Relaxed structures from a DFT study of a Ge vacancy near the interface of pseudomorphic Si0.75Ge0.25 on Si(001)

They can include metastable forms and reference structures, such as a clean host or a free molecule. Learned potentials proposed many of the starting structures, and made any amorphous part.

A periodic cell (Ge29Si210, charge +2), relaxed in HSE06:
239
Lattice="12.174 0 0 0 12.174 0 0 0 32.9198" pbc="T T T"
Si 7.917 0.595 0.698
Si 11.561 1.866 0.697
Si 3.035 3.032 0.709
Si 6.675 4.279 0.697
Ge 10.333 5.48 0.726
Si 1.825 6.686 0.706
Si 5.467 7.926 0.703
Ge 9.117 9.136 0.717
Ge 0.626 10.309 0.684
Si 4.269 11.565 0.713
Ge 0.007 0.027 2.08
Si 3.656 1.215 2.077
Ge 7.301 2.43 2.099
Si 10.968 3.645 2.12
Si 2.4 4.851 2.056
Si 6.108 6.111 2.051
Si 9.736 7.319 2.137
Si 1.227 8.482 2.104
Si 4.853 9.737 2.083
Si 8.476 10.973 2.102
Ge 4.252 5.486 3.423
Si 1.854 0.623 3.454
Si 5.452 1.776 3.481
Si 9.161 3.027 3.482
Si 0.61 4.293 3.474
Si 7.891 6.717 3.461
Si 11.583 7.897 3.483
Si 3.036 9.137 3.461
Si 6.66 10.351 3.469
Ge 10.318 11.568 3.515
Si 3.615 7.311 4.82
Si 7.273 8.535 4.82
Si 10.978 9.694 4.85
Si 2.454 10.985 4.803
Si 9.708 1.24 4.902
Ge 1.199 2.437 4.866
Ge 4.871 3.626 4.874
Ge 8.54 4.882 4.856
Si 0.012 6.105 4.879
Si 6.068 12.144 4.87
Si 7.863 0.64 6.23
Ge 5.427 7.89 6.246
Ge 9.129 9.08 6.218
Ge 0.653 10.376 6.25
Si 4.202 11.594 6.237
Si 11.523 1.828 6.269
Si 3.025 3.052 6.268
Si 6.715 4.252 6.257
Si 10.399 5.466 6.259
Si 1.867 6.708 6.251
Si 12.127 0.021 7.64
Si 3.639 1.237 7.614
Si 7.298 2.446 7.623
Si 10.959 3.647 7.641
Si 2.431 4.872 7.614
Si 6.125 6.063 7.617
Si 9.784 7.264 7.614
Si 1.36 8.553 7.63
Ge 8.459 10.958 7.611
Ge 4.659 9.73 7.703
Si 4.278 5.464 8.939
Si 1.823 0.588 8.958
Si 5.46 1.878 8.972
Si 9.124 3.031 8.997
Si 0.627 4.239 8.995
Si 7.95 6.665 8.979
Ge 11.657 7.936 9.018
Si 6.594 10.336 9.026
Si 10.324 11.557 9.028
Si 2.415 10.959 10.341
Ge 6.118 0.056 10.381
Si 9.726 1.211 10.365
Si 1.256 2.421 10.365
Si 4.865 3.67 10.395
Si 8.491 4.847 10.35
Si 0.027 6.05 10.379
Ge 3.68 7.22 10.44
Ge 7.331 8.515 10.372
Si 10.952 9.758 10.406
Ge 11.588 1.788 11.74
Si 3.044 3.052 11.745
Si 6.693 4.268 11.748
Ge 10.317 5.508 11.737
Si 0.635 10.304 11.728
Ge 4.241 11.554 11.746
Si 7.958 0.635 11.792
Si 1.778 6.697 11.783
Si 5.515 7.917 11.79
Si 9.145 9.165 11.786
Si 3.597 1.24 13.139
Si 7.323 2.46 13.124
Si 2.469 4.867 13.136
Si 9.697 7.339 13.141
Si 1.235 8.529 13.142
Si 0.039 12.129 13.137
Ge 10.958 3.658 13.173
Si 6.081 6.058 13.151
Ge 4.886 9.721 13.21
Si 8.535 10.976 13.153
Si 1.831 0.564 14.515
Ge 5.48 1.819 14.514
Si 9.093 3.074 14.537
Si 0.65 4.271 14.508
Si 4.263 5.482 14.528
Si 7.899 6.713 14.52
Ge 11.546 7.946 14.522
Si 10.373 11.545 14.501
Si 3.019 9.104 14.563
Si 6.749 10.363 14.563
Ge 9.731 1.218 15.898
Ge 1.239 2.426 15.908
Si 4.87 3.675 15.914
Si 8.506 4.891 15.899
Ge 0.021 6.072 15.934
Si 3.659 7.294 15.915
Si 7.317 8.523 15.91
Si 10.947 9.777 15.929
Si 2.435 10.942 15.91
Si 6.089 12.154 15.928
Si 7.89 0.594 17.3
Si 11.562 1.834 17.307
Si 3.081 3.053 17.298
Si 6.698 4.271 17.272
Si 10.319 5.468 17.291
Si 1.865 6.701 17.313
Si 5.486 7.918 17.269
Si 9.132 9.132 17.282
Si 0.609 10.36 17.28
Si 4.256 11.555 17.275
Si 3.664 1.212 18.644
Si 7.303 2.441 18.64
Si 6.087 6.093 18.639
Si 9.741 7.307 18.645
Si 1.223 8.533 18.647
Si 4.869 9.735 18.641
Si 0.004 0.004 18.652
Si 10.946 3.656 18.657
Si 2.446 4.868 18.663
Si 8.516 10.949 18.653
Si 1.833 0.614 20.006
Si 5.484 1.826 20.008
Si 9.124 3.041 20.012
Si 0.608 4.265 20.009
Si 4.271 5.481 20.015
Si 7.913 6.699 20.004
Si 11.57 7.913 20.003
Si 3.046 9.136 20.01
Si 6.691 10.344 20.011
Si 10.347 11.564 20.007
Si 6.089 0 21.369
Si 9.736 1.214 21.37
Si 1.217 2.438 21.367
Si 4.874 3.652 21.371
Si 8.52 4.872 21.367
Si 0.002 6.091 21.369
Si 3.653 7.308 21.37
Si 7.302 8.52 21.371
Si 10.957 9.738 21.366
Si 2.438 10.962 21.369
Si 7.913 0.606 22.732
Si 11.565 1.826 22.727
Si 3.043 3.047 22.728
Si 6.698 4.261 22.732
Si 10.348 5.479 22.726
Si 1.827 6.699 22.73
Si 5.478 7.914 22.732
Si 9.131 9.13 22.728
Si 0.609 10.35 22.727
Si 4.263 11.57 22.73
Si 12.172 0.001 24.089
Si 3.65 1.221 24.089
Si 7.305 2.433 24.09
Si 10.956 3.653 24.088
Si 2.434 4.872 24.089
Si 6.086 6.087 24.091
Si 9.739 7.304 24.088
Si 1.217 8.525 24.089
Si 4.869 9.742 24.09
Si 8.522 10.955 24.092
Si 1.824 0.612 25.449
Si 5.477 1.827 25.449
Si 9.131 3.042 25.449
Si 0.608 4.263 25.449
Si 4.26 5.479 25.45
Si 7.914 6.695 25.45
Si 11.564 7.914 25.45
Si 3.043 9.134 25.448
Si 6.695 10.348 25.451
Si 10.347 11.566 25.452
Si 6.084 0.001 26.809
Si 9.739 1.219 26.814
Si 1.216 2.438 26.811
Si 4.867 3.652 26.809
Si 8.518 4.866 26.81
Si 12.171 6.088 26.811
Si 3.65 7.307 26.806
Si 7.305 8.521 26.809
Si 10.955 9.739 26.812
Si 2.433 10.961 26.809
Si 7.908 0.61 28.17
Si 11.565 1.831 28.174
Si 3.044 3.046 28.172
Si 6.691 4.258 28.171
Si 10.343 5.474 28.17
Si 1.825 6.699 28.168
Si 5.478 7.911 28.164
Si 9.129 9.133 28.173
Si 0.609 10.35 28.169
Si 4.258 11.568 28.172
Si 0.003 0.003 29.529
Si 3.652 1.222 29.535
Si 7.297 2.433 29.534
Si 10.953 3.654 29.539
Si 2.432 4.874 29.53
Si 6.076 6.084 29.528
Si 9.729 7.299 29.527
Si 1.218 8.525 29.529
Si 4.871 9.736 29.522
Si 8.52 10.962 29.533
Si 1.826 0.611 30.893
Si 5.475 1.827 30.905
Si 9.122 3.04 30.895
Si 0.61 4.267 30.895
Si 4.254 5.48 30.898
Si 7.899 6.694 30.887
Si 11.559 7.908 30.876
Si 3.052 9.126 30.887
Si 6.69 10.351 30.887
Si 10.349 11.578 30.889
Si 8.488 4.862 32.244
Si 0.01 6.101 32.249
Si 7.271 8.516 32.24
Si 10.949 9.736 32.218
Si 2.474 10.962 32.236
Si 9.741 1.223 32.266
Si 1.217 2.439 32.255
Si 4.854 3.655 32.264
Si 3.646 7.305 32.265
Si 6.089 12.169 32.262

A periodic cell (Ge29Si210, charge +1, net moment 1 μB), relaxed in HSE06:
239
Lattice="12.174 0 0 0 12.174 0 0 0 32.9198" pbc="T T T"
Si 7.918 0.599 0.701
Si 11.558 1.874 0.698
Si 3.036 3.037 0.703
Si 6.68 4.28 0.696
Ge 10.333 5.482 0.732
Si 1.824 6.689 0.71
Si 5.469 7.928 0.706
Ge 9.118 9.138 0.723
Ge 0.627 10.313 0.69
Si 4.271 11.567 0.716
Ge 0.002 0.036 2.078
Si 3.66 1.225 2.072
Ge 7.303 2.436 2.103
Si 10.97 3.648 2.13
Si 2.399 4.85 2.055
Si 6.113 6.11 2.05
Si 9.736 7.319 2.144
Si 1.227 8.485 2.11
Si 4.856 9.739 2.087
Si 8.477 10.979 2.106
Si 1.852 0.641 3.44
Ge 4.256 5.478 3.415
Si 5.455 1.778 3.482
Si 9.16 3.032 3.494
Si 0.612 4.304 3.483
Si 7.89 6.718 3.466
Si 11.581 7.902 3.488
Si 3.038 9.141 3.464
Si 6.665 10.351 3.472
Ge 10.319 11.571 3.518
Si 3.627 7.301 4.808
Si 7.272 8.534 4.828
Si 2.447 11.009 4.782
Si 9.703 1.239 4.911
Ge 1.202 2.445 4.872
Ge 4.874 3.627 4.879
Ge 8.543 4.89 4.871
Si 0.03 6.119 4.892
Si 10.982 9.703 4.856
Si 6.06 12.146 4.87
Si 7.855 0.632 6.235
Ge 5.425 7.897 6.242
Ge 9.133 9.08 6.223
Ge 0.663 10.369 6.235
Si 4.198 11.582 6.222
Si 11.523 1.83 6.273
Si 3.027 3.063 6.281
Si 6.71 4.263 6.271
Si 10.41 5.479 6.265
Si 1.884 6.731 6.255
Si 12.11 0.005 7.631
Si 3.636 1.229 7.606
Si 7.29 2.443 7.625
Si 10.967 3.654 7.645
Si 2.459 4.899 7.625
Si 6.121 6.078 7.632
Si 9.844 7.289 7.631
Si 1.589 8.647 7.634
Ge 8.391 10.931 7.625
Ge 4.428 9.663 7.685
Si 1.808 0.587 8.949
Si 5.45 1.871 8.976
Si 9.124 3.03 8.994
Si 0.642 4.252 8.992
Si 4.28 5.505 8.991
Si 7.977 6.676 8.972
Ge 11.782 7.972 8.989
Si 6.471 10.278 8.991
Si 10.294 11.541 9.017
Si 8.494 4.849 10.346
Ge 6.102 0.027 10.355
Si 9.72 1.202 10.356
Si 1.259 2.426 10.366
Si 4.863 3.677 10.382
Si 0.064 6.071 10.38
Ge 3.63 7.362 10.387
Ge 7.291 8.503 10.367
Si 10.958 9.747 10.39
Si 2.373 11.039 10.431
Ge 11.585 1.783 11.733
Si 3.051 3.048 11.748
Si 6.693 4.261 11.745
Ge 10.333 5.516 11.716
Si 7.947 0.614 11.774
Si 1.825 6.67 11.793
Si 5.492 7.863 11.793
Si 9.134 9.153 11.758
Si 0.606 10.295 11.758
Ge 4.255 11.548 11.772
Si 3.598 1.241 13.149
Si 7.321 2.447 13.109
Si 9.69 7.334 13.129
Si 1.239 8.502 13.14
Si 8.536 10.962 13.14
Ge 10.962 3.661 13.162
Si 2.461 4.855 13.151
Si 6.089 6.049 13.161
Ge 4.894 9.688 13.206
Si 0.03 12.133 13.151
Si 1.832 0.558 14.522
Ge 5.486 1.813 14.517
Si 9.094 3.065 14.522
Si 0.652 4.25 14.515
Si 4.268 5.463 14.532
Si 7.905 6.695 14.522
Ge 11.543 7.936 14.513
Si 10.364 11.538 14.503
Si 3.02 9.094 14.561
Si 6.751 10.349 14.557
Ge 9.728 1.214 15.896
Ge 1.233 2.413 15.919
Si 4.873 3.665 15.921
Si 8.513 4.877 15.899
Ge 0.017 6.061 15.928
Si 3.66 7.281 15.912
Si 7.32 8.511 15.906
Si 10.945 9.765 15.926
Si 2.436 10.931 15.909
Si 6.093 12.142 15.924
Si 7.889 0.587 17.3
Si 11.558 1.819 17.313
Si 3.081 3.041 17.302
Si 6.703 4.261 17.274
Si 10.323 5.454 17.292
Si 1.864 6.691 17.308
Si 5.487 7.909 17.265
Si 9.132 9.122 17.282
Si 0.608 10.35 17.278
Si 4.259 11.546 17.273
Si 3.666 1.202 18.645
Si 7.304 2.433 18.642
Si 6.09 6.085 18.638
Si 9.742 7.296 18.643
Si 1.223 8.523 18.644
Si 4.871 9.726 18.639
Si 10.948 3.645 18.661
Si 2.446 4.859 18.661
Si 8.517 10.941 18.652
Si 0.001 12.164 18.655
Si 1.833 0.604 20.006
Si 5.484 1.818 20.01
Si 9.125 3.032 20.015
Si 0.61 4.256 20.01
Si 4.272 5.474 20.013
Si 7.914 6.692 20.004
Si 11.57 7.904 20.002
Si 3.047 9.128 20.007
Si 6.691 10.336 20.009
Si 10.346 11.554 20.01
Si 9.738 1.206 21.372
Si 1.219 2.429 21.368
Si 4.874 3.646 21.371
Si 8.52 4.865 21.368
Si 0.003 6.083 21.369
Si 3.654 7.301 21.369
Si 7.303 8.513 21.371
Si 10.957 9.729 21.368
Si 2.439 10.953 21.369
Si 6.09 12.166 21.37
Si 7.914 0.599 22.733
Si 11.566 1.82 22.728
Si 3.044 3.041 22.729
Si 6.698 4.256 22.733
Si 10.349 5.474 22.727
Si 1.828 6.693 22.73
Si 5.478 7.909 22.732
Si 9.131 9.123 22.73
Si 0.61 10.344 22.727
Si 4.263 11.563 22.73
Si 3.652 1.216 24.09
Si 7.306 2.428 24.091
Si 10.957 3.648 24.089
Si 2.435 4.867 24.09
Si 6.087 6.083 24.092
Si 9.74 7.298 24.09
Si 1.218 8.519 24.09
Si 4.87 9.737 24.09
Si 8.523 10.95 24.093
Si 0 12.169 24.09
Si 3.043 9.131 25.45
Si 1.825 0.608 25.45
Si 5.477 1.824 25.45
Si 9.131 3.039 25.45
Si 0.608 4.26 25.45
Si 4.26 5.476 25.45
Si 7.914 6.691 25.451
Si 11.565 7.91 25.451
Si 6.695 10.344 25.452
Si 10.348 11.562 25.453
Si 9.74 1.216 26.815
Si 1.217 2.435 26.812
Si 4.868 3.65 26.81
Si 8.519 4.863 26.811
Si 12.172 6.085 26.812
Si 3.651 7.304 26.808
Si 7.307 8.519 26.811
Si 10.957 9.736 26.813
Si 2.434 10.957 26.811
Si 6.084 12.171 26.811
Si 7.909 0.608 28.172
Si 11.566 1.828 28.175
Si 3.044 3.045 28.174
Si 6.691 4.257 28.172
Si 10.344 5.473 28.171
Si 1.826 6.698 28.17
Si 5.479 7.91 28.166
Si 9.13 9.132 28.175
Si 0.609 10.348 28.171
Si 4.258 11.567 28.174
Si 0.003 0.001 29.531
Si 3.652 1.221 29.537
Si 7.297 2.432 29.535
Si 10.955 3.653 29.54
Si 2.434 4.874 29.532
Si 6.079 6.085 29.529
Si 9.731 7.298 29.529
Si 1.219 8.524 29.532
Si 4.873 9.736 29.525
Si 8.521 10.962 29.535
Si 1.826 0.611 30.895
Si 5.475 1.827 30.906
Si 9.122 3.041 30.894
Si 0.611 4.269 30.896
Si 4.255 5.483 30.898
Si 7.901 6.695 30.889
Si 11.56 7.908 30.88
Si 3.053 9.126 30.89
Si 6.692 10.351 30.891
Si 10.35 11.578 30.892
Si 8.493 4.863 32.245
Si 7.274 8.517 32.244
Si 10.95 9.736 32.223
Si 2.475 10.963 32.241
Si 9.739 1.226 32.266
Si 1.215 2.44 32.254
Si 4.857 3.658 32.263
Si 0.01 6.101 32.253
Si 3.647 7.306 32.268
Si 6.09 12.172 32.265

A periodic cell (Ge29Si210), relaxed in HSE06:
239
Lattice="12.174 0 0 0 12.174 0 0 0 32.9198" pbc="T T T"
Si 7.919 0.604 0.696
Si 11.554 1.873 0.693
Si 3.038 3.034 0.694
Si 6.69 4.277 0.69
Ge 10.34 5.474 0.724
Si 1.827 6.686 0.708
Si 5.473 7.923 0.706
Ge 9.122 9.137 0.717
Ge 0.628 10.316 0.691
Si 4.274 11.569 0.714
Si 2.4 4.841 2.049
Si 6.119 6.099 2.046
Ge 0.002 0.043 2.078
Si 3.665 1.23 2.068
Ge 7.314 2.44 2.107
Si 10.967 3.642 2.132
Si 9.742 7.311 2.128
Si 1.229 8.484 2.106
Si 4.862 9.738 2.082
Si 8.483 10.984 2.094
Si 1.855 0.653 3.435
Ge 4.26 5.457 3.405
Si 5.463 1.784 3.479
Si 9.165 3.03 3.515
Si 0.61 4.293 3.478
Si 7.904 6.708 3.453
Si 11.577 7.899 3.476
Si 3.043 9.138 3.456
Si 6.678 10.353 3.458
Ge 10.317 11.575 3.515
Si 3.637 7.283 4.782
Si 7.295 8.527 4.799
Si 10.981 9.702 4.842
Si 2.451 11.018 4.763
Si 9.718 1.234 4.933
Ge 1.209 2.449 4.889
Ge 4.87 3.616 4.897
Ge 8.537 4.893 4.89
Si 0.022 6.109 4.873
Si 6.075 12.15 4.852
Si 7.856 0.633 6.243
Si 1.878 6.716 6.214
Ge 5.449 7.904 6.189
Ge 9.137 9.081 6.22
Ge 0.663 10.361 6.203
Si 4.216 11.591 6.187
Si 11.547 1.807 6.303
Si 3.029 3.052 6.321
Si 6.695 4.276 6.295
Si 10.416 5.476 6.274
Si 3.623 1.186 7.631
Si 7.28 2.447 7.635
Si 2.461 4.921 7.637
Si 6.1 6.117 7.64
Si 9.867 7.299 7.638
Si 1.662 8.65 7.558
Ge 4.386 9.633 7.588
Ge 8.375 10.922 7.635
Si 10.979 3.646 7.656
Si 12.153 12.141 7.659
Si 1.883 0.372 9.022
Si 5.421 1.919 8.986
Si 9.123 3.031 8.999
Si 0.668 4.203 9.009
Si 4.216 5.697 9.023
Si 7.973 6.703 8.97
Ge 11.843 7.974 8.97
Si 6.412 10.291 8.97
Si 10.302 11.519 9.018
Si 1.3 2.316 10.344
Si 8.488 4.865 10.341
Ge 6.054 0.041 10.363
Si 9.722 1.191 10.354
Si 4.819 3.778 10.369
Si 0.089 6.057 10.377
Ge 3.506 7.697 10.42
Ge 7.263 8.53 10.369
Si 10.991 9.732 10.402
Si 2.514 10.587 10.403
Ge 11.597 1.769 11.727
Si 3.043 3.052 11.746
Si 6.675 4.283 11.737
Ge 10.337 5.527 11.704
Si 9.132 9.161 11.745
Si 7.93 0.613 11.76
Si 1.819 6.701 11.819
Si 5.459 7.905 11.811
Si 0.634 10.297 11.785
Ge 4.209 11.542 11.791
Si 3.599 1.24 13.146
Si 7.308 2.455 13.093
Ge 10.965 3.659 13.142
Si 2.456 4.863 13.144
Si 9.679 7.34 13.123
Si 8.539 10.97 13.136
Si 6.064 6.069 13.153
Si 1.198 8.502 13.182
Ge 4.914 9.724 13.244
Si 0.035 12.122 13.154
Si 1.828 0.576 14.525
Ge 5.479 1.821 14.514
Si 9.089 3.074 14.502
Si 0.644 4.263 14.509
Si 4.258 5.467 14.535
Si 7.888 6.705 14.512
Ge 11.51 7.939 14.541
Si 10.364 11.55 14.502
Si 3.015 9.102 14.566
Si 6.769 10.365 14.58
Ge 9.72 1.226 15.888
Ge 1.226 2.425 15.916
Si 4.872 3.67 15.92
Si 8.504 4.883 15.886
Ge 0.003 6.061 15.935
Si 3.653 7.288 15.913
Si 7.323 8.517 15.915
Si 10.929 9.778 15.937
Si 2.431 10.942 15.908
Si 6.096 12.159 15.931
Si 7.889 0.603 17.304
Si 11.55 1.831 17.308
Si 3.075 3.051 17.299
Si 6.699 4.27 17.271
Si 10.309 5.455 17.293
Si 1.855 6.697 17.308
Si 5.483 7.915 17.265
Si 9.126 9.13 17.296
Si 0.602 10.36 17.278
Si 4.256 11.555 17.271
Si 3.66 1.211 18.642
Si 7.301 2.444 18.645
Si 6.089 6.092 18.637
Si 9.739 7.3 18.647
Si 1.218 8.53 18.642
Si 4.867 9.734 18.637
Si 12.168 0.001 18.651
Si 10.939 3.65 18.662
Si 2.442 4.867 18.661
Si 8.51 10.952 18.657
Si 1.827 0.612 20.003
Si 5.479 1.827 20.008
Si 9.12 3.039 20.02
Si 0.604 4.263 20.008
Si 4.269 5.481 20.011
Si 7.91 6.699 20.006
Si 11.568 7.909 20.003
Si 3.042 9.135 20.004
Si 6.685 10.345 20.011
Si 10.342 11.562 20.01
Si 6.085 0 21.369
Si 9.733 1.212 21.373
Si 1.215 2.436 21.366
Si 4.87 3.653 21.37
Si 8.517 4.872 21.371
Si 0.001 6.088 21.369
Si 3.652 7.308 21.366
Si 7.3 8.521 21.37
Si 10.954 9.735 21.366
Si 2.435 10.961 21.366
Si 7.91 0.604 22.733
Si 11.563 1.826 22.727
Si 3.04 3.047 22.726
Si 6.694 4.261 22.732
Si 10.347 5.479 22.727
Si 1.826 6.698 22.728
Si 5.475 7.914 22.73
Si 9.128 9.129 22.729
Si 0.607 10.349 22.724
Si 4.258 11.569 22.729
Si 12.172 0 24.088
Si 3.649 1.221 24.088
Si 7.303 2.433 24.09
Si 10.955 3.653 24.088
Si 2.433 4.872 24.088
Si 6.084 6.088 24.09
Si 9.738 7.304 24.089
Si 1.216 8.525 24.088
Si 4.868 9.742 24.088
Si 8.521 10.954 24.092
Si 1.823 0.612 25.448
Si 5.475 1.827 25.448
Si 9.129 3.042 25.449
Si 0.607 4.264 25.449
Si 4.258 5.48 25.449
Si 7.912 6.696 25.449
Si 11.564 7.915 25.449
Si 3.042 9.135 25.448
Si 6.693 10.348 25.45
Si 10.347 11.566 25.451
Si 6.083 0.001 26.809
Si 9.739 1.219 26.812
Si 1.217 2.439 26.81
Si 4.867 3.653 26.807
Si 8.518 4.867 26.809
Si 12.172 6.09 26.811
Si 3.651 7.308 26.806
Si 7.306 8.523 26.809
Si 10.956 9.74 26.811
Si 2.433 10.961 26.809
Si 7.908 0.61 28.168
Si 11.567 1.83 28.172
Si 3.044 3.047 28.17
Si 6.691 4.26 28.169
Si 10.344 5.476 28.168
Si 1.827 6.7 28.168
Si 5.479 7.913 28.165
Si 9.13 9.134 28.172
Si 0.609 10.349 28.169
Si 4.257 11.569 28.172
Si 0.003 0.002 29.528
Si 3.651 1.223 29.535
Si 7.297 2.434 29.529
Si 10.957 3.655 29.534
Si 2.437 4.875 29.529
Si 6.08 6.087 29.527
Si 9.733 7.301 29.526
Si 1.221 8.526 29.531
Si 4.872 9.738 29.524
Si 8.521 10.963 29.533
Si 1.825 0.61 30.892
Si 5.476 1.828 30.901
Si 9.124 3.041 30.885
Si 0.614 4.268 30.89
Si 4.259 5.484 30.896
Si 7.904 6.696 30.885
Si 11.563 7.909 30.878
Si 3.054 9.127 30.891
Si 6.692 10.353 30.89
Si 10.35 11.578 30.888
Si 1.214 2.439 32.25
Si 8.498 4.862 32.236
Si 0.016 6.098 32.249
Si 7.276 8.517 32.242
Si 10.953 9.738 32.219
Si 2.476 10.964 32.241
Si 6.091 0.001 32.262
Si 9.739 1.228 32.259
Si 4.862 3.658 32.26
Si 3.65 7.305 32.268

A periodic cell (Ge29Si210, charge -1, net moment 1 μB), relaxed in HSE06:
239
Lattice="12.174 0 0 0 12.174 0 0 0 32.9198" pbc="T T T"
Si 7.922 0.603 0.707
Si 11.558 1.876 0.702
Si 3.039 3.037 0.7
Si 6.689 4.282 0.695
Ge 10.342 5.48 0.736
Si 1.829 6.689 0.716
Si 5.475 7.927 0.713
Ge 9.125 9.139 0.731
Ge 0.63 10.316 0.7
Si 4.276 11.569 0.722
Ge 0.002 0.043 2.085
Si 3.666 1.231 2.074
Ge 7.312 2.444 2.11
Si 10.976 3.648 2.141
Si 2.404 4.845 2.057
Si 6.121 6.105 2.053
Si 9.75 7.316 2.148
Si 1.233 8.486 2.119
Si 4.863 9.74 2.095
Si 8.484 10.983 2.114
Si 1.855 0.652 3.44
Ge 4.262 5.468 3.413
Si 5.463 1.786 3.485
Si 9.166 3.035 3.512
Si 0.617 4.306 3.494
Si 7.904 6.714 3.464
Si 11.587 7.905 3.5
Si 3.045 9.142 3.473
Si 6.676 10.351 3.478
Ge 10.324 11.571 3.531
Si 3.644 7.288 4.801
Si 7.291 8.522 4.824
Si 2.449 11.022 4.776
Si 9.71 1.239 4.93
Ge 1.21 2.45 4.889
Ge 4.874 3.623 4.897
Ge 8.547 4.895 4.892
Si 0.048 6.123 4.906
Si 10.999 9.709 4.874
Si 6.063 12.154 4.866
Si 7.855 0.627 6.247
Ge 5.447 7.897 6.223
Ge 9.142 9.081 6.232
Ge 0.684 10.364 6.247
Si 4.207 11.589 6.207
Si 11.533 1.824 6.294
Si 3.031 3.061 6.314
Si 6.707 4.27 6.293
Si 10.421 5.488 6.28
Si 1.903 6.744 6.263
Si 3.614 1.205 7.627
Si 7.282 2.438 7.636
Si 2.483 4.916 7.647
Si 1.73 8.688 7.638
Ge 4.357 9.625 7.617
Ge 8.361 10.915 7.646
Si 12.133 0.001 7.654
Si 10.978 3.659 7.658
Si 6.105 6.085 7.652
Si 9.884 7.306 7.655
Si 1.823 0.526 9.021
Si 5.434 1.868 8.987
Si 9.123 3.032 8.998
Si 0.654 4.266 9.007
Si 7.982 6.691 8.97
Ge 11.858 8.005 8.989
Si 6.402 10.255 8.983
Si 10.289 11.532 9.017
Si 4.259 5.585 9.058
Si 1.268 2.412 10.347
Si 8.492 4.858 10.346
Ge 3.529 7.606 10.272
Si 2.414 10.783 10.307
Ge 6.051 0.004 10.363
Si 9.714 1.197 10.357
Si 4.847 3.698 10.369
Si 0.098 6.094 10.392
Ge 7.247 8.495 10.379
Si 10.979 9.754 10.405
Ge 11.589 1.782 11.729
Si 6.681 4.262 11.741
Ge 10.343 5.53 11.702
Si 9.121 9.154 11.738
Si 7.922 0.603 11.758
Si 3.045 3.05 11.754
Si 1.888 6.684 11.783
Si 5.412 7.832 11.765
Si 0.632 10.336 11.762
Ge 4.166 11.538 11.753
Si 3.595 1.226 13.135
Si 7.31 2.443 13.098
Ge 10.96 3.664 13.147
Si 2.453 4.863 13.146
Si 6.073 6.06 13.149
Si 9.68 7.34 13.119
Si 1.231 8.505 13.118
Si 8.53 10.961 13.132
Ge 4.885 9.69 13.174
Si 0.019 12.126 13.155
Si 1.822 0.572 14.519
Ge 5.469 1.819 14.509
Si 9.088 3.07 14.507
Si 0.648 4.254 14.509
Si 4.261 5.461 14.53
Si 7.891 6.696 14.509
Ge 11.54 7.946 14.498
Si 3.013 9.099 14.543
Si 6.733 10.349 14.539
Si 10.353 11.551 14.501
Ge 9.714 1.221 15.891
Ge 1.223 2.417 15.916
Si 4.87 3.668 15.918
Si 8.506 4.882 15.888
Ge 0.008 6.068 15.915
Si 3.652 7.287 15.899
Si 7.313 8.516 15.894
Si 10.937 9.77 15.916
Si 2.429 10.934 15.895
Si 6.086 12.145 15.91
Si 7.877 0.594 17.293
Si 11.549 1.824 17.308
Si 3.073 3.047 17.297
Si 6.697 4.267 17.269
Si 10.317 5.456 17.283
Si 1.857 6.696 17.297
Si 5.479 7.913 17.255
Si 9.124 9.126 17.272
Si 0.601 10.354 17.268
Si 4.251 11.55 17.262
Si 3.66 1.206 18.637
Si 7.296 2.438 18.638
Si 6.086 6.092 18.631
Si 9.736 7.299 18.634
Si 1.217 8.527 18.634
Si 4.865 9.731 18.63
Si 8.51 10.945 18.644
Si 12.168 12.167 18.648
Si 10.942 3.649 18.656
Si 2.441 4.866 18.655
Si 1.826 0.608 19.999
Si 5.477 1.823 20.005
Si 9.119 3.036 20.01
Si 0.605 4.261 20.004
Si 4.267 5.48 20.006
Si 7.909 6.697 19.999
Si 11.565 7.908 19.994
Si 3.041 9.132 19.999
Si 6.686 10.341 20.003
Si 10.34 11.556 20.004
Si 9.734 1.21 21.367
Si 1.215 2.433 21.362
Si 4.869 3.651 21.366
Si 8.515 4.87 21.364
Si -0.001 6.087 21.364
Si 3.651 7.306 21.363
Si 7.299 8.519 21.366
Si 10.953 9.731 21.362
Si 2.435 10.957 21.363
Si 6.087 12.171 21.364
Si 7.911 0.603 22.729
Si 11.563 1.823 22.724
Si 3.04 3.045 22.725
Si 6.694 4.259 22.729
Si 10.345 5.477 22.723
Si 1.825 6.697 22.725
Si 5.475 7.913 22.728
Si 9.127 9.127 22.726
Si 0.606 10.346 22.722
Si 4.259 11.567 22.726
Si 3.65 1.219 24.087
Si 7.304 2.432 24.088
Si 10.955 3.651 24.086
Si 2.432 4.871 24.087
Si 6.084 6.087 24.089
Si 9.737 7.301 24.087
Si 1.216 8.523 24.087
Si 4.869 9.741 24.087
Si 8.522 10.953 24.091
Si 12.172 12.172 24.087
Si 1.824 0.611 25.448
Si 5.476 1.826 25.448
Si 9.13 3.041 25.448
Si 0.607 4.263 25.448
Si 4.258 5.479 25.448
Si 7.912 6.694 25.45
Si 11.563 7.913 25.448
Si 3.042 9.134 25.448
Si 6.694 10.347 25.45
Si 10.348 11.565 25.451
Si 6.084 0 26.811
Si 9.74 1.219 26.814
Si 1.218 2.438 26.811
Si 4.868 3.653 26.809
Si 8.519 4.866 26.81
Si 12.172 6.088 26.812
Si 3.651 7.307 26.808
Si 7.307 8.522 26.81
Si 10.957 9.739 26.812
Si 2.435 10.96 26.81
Si 7.91 0.61 28.172
Si 11.568 1.83 28.175
Si 3.045 3.047 28.173
Si 6.691 4.26 28.172
Si 10.344 5.476 28.171
Si 1.827 6.7 28.17
Si 5.48 7.913 28.167
Si 9.131 9.134 28.175
Si 0.61 10.349 28.171
Si 4.259 11.568 28.175
Si 0.004 0.002 29.532
Si 3.654 1.223 29.539
Si 7.299 2.434 29.535
Si 10.958 3.655 29.539
Si 2.437 4.876 29.532
Si 6.082 6.088 29.531
Si 9.734 7.302 29.53
Si 1.222 8.526 29.535
Si 4.875 9.738 29.529
Si 8.523 10.964 29.538
Si 1.827 0.61 30.897
Si 5.478 1.829 30.908
Si 9.125 3.043 30.893
Si 0.615 4.27 30.896
Si 4.259 5.486 30.9
Si 7.905 6.698 30.891
Si 11.563 7.91 30.884
Si 3.056 9.128 30.895
Si 6.695 10.353 30.896
Si 10.352 11.579 30.896
Si 8.501 4.866 32.245
Si 10.954 9.738 32.228
Si 2.478 10.964 32.247
Si 6.095 0.001 32.27
Si 9.741 1.229 32.268
Si 1.216 2.44 32.255
Si 4.862 3.66 32.264
Si 0.017 6.101 32.256
Si 3.652 7.307 32.274
Si 7.28 8.519 32.251
